Relaxed crystal structures

Pt2AgB (P63/mmc), relaxed in r2SCAN:
{"group": "P6_3/mmc", "cell": {"a": 2.923, "c": 15.008}, "sites": [["Ag", "2a", 0, 0, 0], ["Pt", "4f", "1/3", "2/3", 0.1573], ["B", "2d", "1/3", "2/3", 0.75]]}

Pt3CuAg2 (P-31m), relaxed in r2SCAN:
{"group": "P-31m", "cell": {"a": 4.785, "c": 9.237}, "sites": [["Ag", "1a", 0, 0, 0], ["Cu", "2c", "1/3", "2/3", 0], ["Pt", "6k", 0.3395, 0, 0.2389], ["Ag", "1b", 0, 0, 0.5], ["Ag", "2d", "1/3", "2/3", 0.5]]}

Pt3CuAg2 (P-3m1), relaxed in r2SCAN:
{"group": "P-3m1", "cell": {"a": 2.77, "c": 13.747}, "sites": [["Cu", "1a", 0, 0, 0], ["Pt", "2d", "1/3", "2/3", 0.1512], ["Ag", "2d", "1/3", "2/3", 0.6742], ["Pt", "1b", 0, 0, 0.5]]}

PtAg (R-3m), relaxed in PBEsol:
{"group": "R-3m", "cell": {"a": 2.772, "c": 14.076}, "sites": [["Pt", "3a", 0, 0, 0], ["Ag", "3b", 0, 0, 0.5]]}

Pt3CuAg2 (P-3m1), relaxed in r2SCAN:
{"group": "P-3m1", "cell": {"a": 2.769, "c": 27.515}, "sites": [["Pt", "1a", 0, 0, 0], ["Cu", "2d", "1/3", "2/3", 0.076], ["Pt", "2d", "1/3", "2/3", 0.8484], ["Ag", "2c", 0, 0, 0.2389], ["Pt", "2d", "1/3", "2/3", 0.326], ["Ag", "2d", "1/3", "2/3", 0.587], ["Pt", "1b", 0, 0, 0.5]]}

Pt3CuAg2 (R-3m), relaxed in r2SCAN:
{"group": "R-3m", "cell": {"a": 2.768, "c": 41.328}, "sites": [["Cu", "3a", 0, 0, 0], ["Pt", "6c", 0, 0, 0.3836], ["Ag", "6c", 0, 0, 0.2248], ["Pt", "3b", 0, 0, 0.5]]}
